Relaxed structures: R-3m CaCN2(01-12) on P-62m NaO(10-10)

4 cells of CaCN2(01-12) on 3 of NaO(10-10), with [2-1-10] along [1-213]; the film is strained by +2.9% and −0.7% in the plane and +0.9% along its normal. The learned potential PET-MAD placed the film on the substrate, for up to three pairs of terminations. DFT then relaxed up to 6 Å on each side of the interface, with the rest of the substrate held and the rest of the film rigid, and the same atoms of each slab alone.

The interface (28 C, 28 Ca, 56 N, 72 Na and 72 O atoms), relaxed in r2SCAN+rVV10:
256
Lattice="4.4 6.1055 0 -8.8 6.1055 0 0 0 53.76" pbc="T T F"
Na -2.2 4.462 6.901
Na 2.2 4.462 6.901
Na -2.2 10.568 6.901
Na -0.001 2.004 7.147
O -8.051 6.067 7.101
O -5.159 6.072 7.116
O -3.651 6.067 7.101
O -0.759 6.072 7.116
O 0.749 6.067 7.101
O 3.641 6.072 7.116
Na -4.401 8.11 7.147
Na -0.001 8.11 7.147
O -2.965 3.062 8.67
O -1.442 3.068 8.665
O 1.435 3.062 8.67
Na -6.604 6.925 8.748
Na -2.203 6.925 8.748
Na 2.196 6.925 8.748
O -5.842 9.173 8.665
O -2.965 9.168 8.67
O -1.442 9.173 8.665
Na -4.401 4.878 8.83
Na -0.001 4.878 8.83
Na -4.401 10.984 8.83
Na -0.001 2.133 10.333
Na -4.401 8.239 10.333
Na -0.001 8.239 10.333
O -8.033 6.117 10.55
O -3.633 6.117 10.55
O 0.767 6.117 10.55
O -5.167 6.115 10.553
O -0.767 6.115 10.553
O 3.633 6.115 10.553
Na -2.2 4.172 10.693
Na 2.2 4.172 10.693
Na -2.2 10.277 10.693
Na -6.6 7.222 12.116
Na -2.2 7.222 12.116
Na 2.2 7.222 12.116
O -3.628 3.053 12.288
O -0.772 3.053 12.288
O 0.772 3.053 12.288
O -5.172 9.158 12.288
O -3.628 9.158 12.288
O -0.772 9.158 12.288
Na -4.4 5.189 12.463
Na 0 5.189 12.463
Na -4.4 11.295 12.463
Na 0 1.832 14.05
Na -2.2 3.872 14.05
Na 2.2 3.872 14.05
O -7.362 6.106 14.05
O -5.838 6.106 14.05
O -2.962 6.105 14.05
O -1.438 6.105 14.05
O 1.438 6.105 14.05
O 2.962 6.105 14.05
Na -4.4 7.938 14.05
Na 0 7.938 14.05
Na -2.2 9.977 14.05
Na -4.4 5.189 15.637
Na 0 5.189 15.637
Na -4.4 11.295 15.637
O -3.628 3.053 15.813
O -0.772 3.053 15.813
O 0.772 3.053 15.813
O -5.172 9.158 15.813
O -3.628 9.158 15.813
O -0.772 9.158 15.813
Na -6.6 7.222 15.985
Na -2.2 7.222 15.985
Na 2.2 7.222 15.985
Na -2.2 4.17 17.403
Na 2.2 4.17 17.403
Na -2.2 10.275 17.403
O -8.028 6.106 17.575
O -5.172 6.106 17.575
O -3.628 6.106 17.575
O -0.772 6.105 17.575
O 0.772 6.105 17.575
O 3.628 6.105 17.575
Na 0 2.137 17.751
Na -4.4 8.242 17.751
Na 0 8.242 17.751
O -2.962 3.053 19.338
O -1.438 3.053 19.338
O 1.438 3.053 19.338
Na -4.4 4.885 19.338
Na 0 4.885 19.338
Na -6.6 6.925 19.338
Na -2.2 6.924 19.338
Na 2.2 6.924 19.338
O -5.838 9.158 19.338
O -2.962 9.158 19.338
O -1.438 9.158 19.338
Na -4.4 10.991 19.338
Na 0 2.137 20.924
Na -4.4 8.242 20.924
Na 0 8.242 20.924
O -8.028 6.106 21.1
O -5.172 6.106 21.1
O -3.628 6.106 21.1
O -0.772 6.105 21.1
O 0.772 6.105 21.1
O 3.628 6.105 21.1
Na -2.2 4.17 21.272
Na 2.2 4.17 21.272
Na -2.2 10.275 21.272
Na -6.579 7.232 22.731
Na -2.187 7.245 22.709
Na 2.186 7.208 22.669
O 0.758 3.048 22.834
O -3.623 3.07 22.838
O -0.778 3.06 22.847
O -0.758 9.184 22.842
O -5.154 9.146 22.896
O -3.616 9.164 22.893
Na -4.386 11.282 23.045
Na -4.395 5.216 23.087
Na -0.012 5.192 23.065
Na -0.067 1.785 24.551
Na -2.207 3.861 24.61
O 2.939 6.037 24.626
O -2.92 6.116 24.642
Na 0.054 7.957 24.589
Na 2.126 3.862 24.654
O -7.349 6.13 24.704
O 1.42 6.075 24.652
O -1.414 6.187 24.707
Na -4.323 7.929 24.67
Na -2.078 10.033 24.716
O -5.834 6.185 24.796
O 0.6 3.109 26.172
O -0.519 9.336 26.221
Na -4.365 11.173 26.153
Na -0.351 5.024 26.304
O -0.866 2.853 26.425
O -3.427 3.031 26.377
Na -4.12 5.244 26.372
Na 2.196 7.173 26.441
Na -6.759 7.603 26.512
O -5.085 9.089 26.45
O -3.574 9.08 26.491
Na -1.861 7.692 26.803
N -2.047 5.656 28.199
Ca -2.142 3.103 28.536
N -4.369 11.569 28.473
C -3.098 6.066 28.697
Ca -4.434 9.069 28.679
C 3.42 6.077 28.77
N -6.764 8.204 28.868
N 2.389 6.7 29.047
N -0.026 8.367 29.03
C 1.139 2.902 29.062
N -4.173 6.471 29.138
Ca -6.558 5.892 29.2
C -1.049 9.008 29.177
N 0.241 3.712 29.31
Ca 0.093 6.074 29.274
N -2.096 9.641 29.357
N -2.203 3.125 31.242
N -4.484 9.101 31.286
N -6.637 6.029 31.517
N 0.008 6.09 31.578
C -3.175 3.685 31.738
Ca 2.331 6.806 31.749
Ca 0.124 3.649 31.767
Ca -4.304 6.704 31.756
Ca -2.136 9.701 31.79
C -5.397 9.768 31.758
C -7.594 6.69 31.895
C -0.992 6.698 31.936
N -4.152 4.255 32.234
N 2.483 4.34 32.225
N 0.243 1.245 32.27
N -2 7.302 32.284
N -0.164 3.899 34.152
N -4.564 6.952 34.152
N 2.037 6.951 34.152
N -2.364 10.004 34.152
Ca -0.023 1.386 34.691
Ca -4.423 4.439 34.691
C -1.124 4.435 34.694
Ca 2.177 4.439 34.691
C -5.524 7.488 34.694
Ca -2.223 7.492 34.691
C 1.076 7.488 34.694
C -3.324 10.54 34.694
N -2.085 4.972 35.235
N -6.485 8.025 35.235
N 0.115 8.025 35.235
N -4.285 11.078 35.235
N -0.241 1.663 37.098
N -4.641 4.716 37.098
N 1.959 4.716 37.098
N -2.441 7.768 37.098
C -1.202 2.199 37.64
C -5.602 5.252 37.64
Ca -2.3 5.256 37.638
C 0.998 5.252 37.64
Ca -6.7 8.309 37.638
C -3.402 8.305 37.64
Ca -0.1 8.309 37.638
Ca -4.5 11.362 37.638
N -2.162 2.737 38.181
N -6.562 5.789 38.181
N 0.038 5.789 38.181
N -4.362 8.842 38.181
N -2.519 5.533 40.045
N -6.919 8.585 40.045
N -0.319 8.585 40.045
N -4.719 11.638 40.045
Ca -2.378 3.02 40.584
C 0.92 3.016 40.587
Ca -6.778 6.073 40.584
C -3.479 6.069 40.587
Ca -0.178 6.073 40.584
C 3.12 6.069 40.587
Ca -4.578 9.126 40.584
C -1.28 9.122 40.587
N -0.04 3.554 41.128
N -4.44 6.606 41.128
N 2.16 6.606 41.128
N -2.24 9.659 41.128
N -2.688 3.196 43.023
N -7.088 6.249 43.023
N -0.488 6.249 43.023
N -4.888 9.302 43.023
C -3.639 3.814 43.492
Ca -0.337 3.813 43.548
C -8.039 6.866 43.492
Ca -4.738 6.865 43.548
C -1.439 6.866 43.492
Ca 1.862 6.865 43.548
C -5.839 9.919 43.492
Ca -2.538 9.918 43.548
N -0.188 1.378 43.961
N -4.588 4.431 43.961
N 2.012 4.431 43.961
N -2.388 7.484 43.961
N -0.511 3.934 46.049
N -4.912 6.987 46.049
N 1.688 6.987 46.049
N -2.712 10.04 46.049
Ca -0.345 1.488 46.355
Ca -4.745 4.541 46.355
Ca 1.855 4.541 46.355
C -1.501 4.581 46.428
C -5.901 7.633 46.428
Ca -2.545 7.594 46.355
C 0.699 7.633 46.428
C -3.701 10.686 46.428
N -2.475 5.22 46.778
N -6.875 8.273 46.778
N -0.275 8.273 46.778
N -4.675 11.325 46.778

The strained slab of R-3m CaCN2(01-12) alone (28 C, 28 Ca and 56 N atoms), relaxed in r2SCAN+rVV10:
112
Lattice="4.4 6.1055 0 -8.8 6.1055 0 0 0 32" pbc="T T F"
N -2.146 5.286 6.925
N -6.546 8.339 6.925
N 0.054 8.339 6.925
N -4.346 11.391 6.925
Ca -2.08 2.916 7.315
C 1.276 2.876 7.268
C -3.124 5.928 7.268
C 3.476 5.928 7.268
Ca -6.48 5.968 7.315
Ca 0.12 5.969 7.315
Ca -4.28 9.021 7.315
C -0.924 8.981 7.268
N 0.283 3.528 7.624
N -4.117 6.58 7.624
N 2.483 6.581 7.624
N -1.917 9.633 7.624
N -2.22 3.015 9.701
N -6.62 6.068 9.701
N -0.02 6.068 9.701
N -4.42 9.121 9.701
Ca 0.128 3.635 10.108
Ca -4.272 6.688 10.107
Ca 2.328 6.688 10.108
Ca -2.072 9.741 10.107
C -3.174 3.635 10.164
C -7.574 6.688 10.164
C -0.974 6.688 10.164
C -5.374 9.741 10.164
N 0.271 1.204 10.623
N -4.129 4.256 10.623
N 2.471 4.257 10.623
N -1.929 7.309 10.623
N -0.169 3.891 12.512
N -4.569 6.944 12.512
N 2.031 6.944 12.512
N -2.369 9.997 12.512
Ca -0.028 1.379 13.052
Ca -4.428 4.432 13.052
C -1.129 4.428 13.054
Ca 2.172 4.432 13.052
C -5.529 7.48 13.054
Ca -2.228 7.484 13.052
C 1.071 7.48 13.054
C -3.329 10.533 13.054
N -2.09 4.965 13.595
N -6.49 8.018 13.595
N 0.11 8.018 13.595
N -4.29 11.071 13.595
N -0.246 1.656 15.459
N -4.646 4.708 15.459
N 1.954 4.708 15.459
N -2.446 7.761 15.459
C -1.207 2.192 16.001
C -5.607 5.245 16.001
Ca -2.305 5.249 15.999
C 0.993 5.244 16.001
Ca -6.705 8.302 15.999
C -3.407 8.297 16.001
Ca -0.106 8.302 15.999
Ca -4.505 11.354 15.999
N -2.167 2.729 16.542
N -6.567 5.782 16.542
N 0.033 5.782 16.542
N -4.367 8.835 16.542
N -2.524 5.525 18.406
N -6.924 8.578 18.406
N -0.324 8.578 18.406
N -4.724 11.631 18.406
Ca -2.383 3.013 18.945
C 0.915 3.009 18.947
Ca -6.783 6.066 18.945
C -3.485 6.061 18.947
Ca -0.183 6.066 18.945
C 3.115 6.061 18.947
Ca -4.583 9.118 18.945
C -1.285 9.114 18.947
N -0.045 3.546 19.488
N -4.445 6.599 19.488
N 2.155 6.599 19.488
N -2.245 9.652 19.488
N -2.693 3.189 21.383
N -7.093 6.242 21.383
N -0.493 6.242 21.383
N -4.893 9.294 21.383
C -3.644 3.806 21.852
Ca -0.343 3.805 21.909
C -8.044 6.859 21.852
Ca -4.743 6.858 21.909
C -1.444 6.859 21.852
Ca 1.857 6.858 21.909
C -5.844 9.912 21.852
Ca -2.543 9.911 21.909
N -0.193 1.371 22.322
N -4.593 4.424 22.322
N 2.007 4.424 22.322
N -2.393 7.476 22.322
N -0.517 3.927 24.41
N -4.917 6.98 24.41
N 1.683 6.98 24.41
N -2.717 10.032 24.41
Ca -0.35 1.481 24.716
Ca -4.75 4.534 24.716
Ca 1.85 4.534 24.716
Ca -2.55 7.587 24.716
C -1.506 4.573 24.788
C -5.906 7.626 24.788
C 0.694 7.626 24.788
C -3.706 10.679 24.788
N -2.48 5.213 25.139
N -6.88 8.265 25.139
N -0.28 8.265 25.139
N -4.68 11.318 25.139
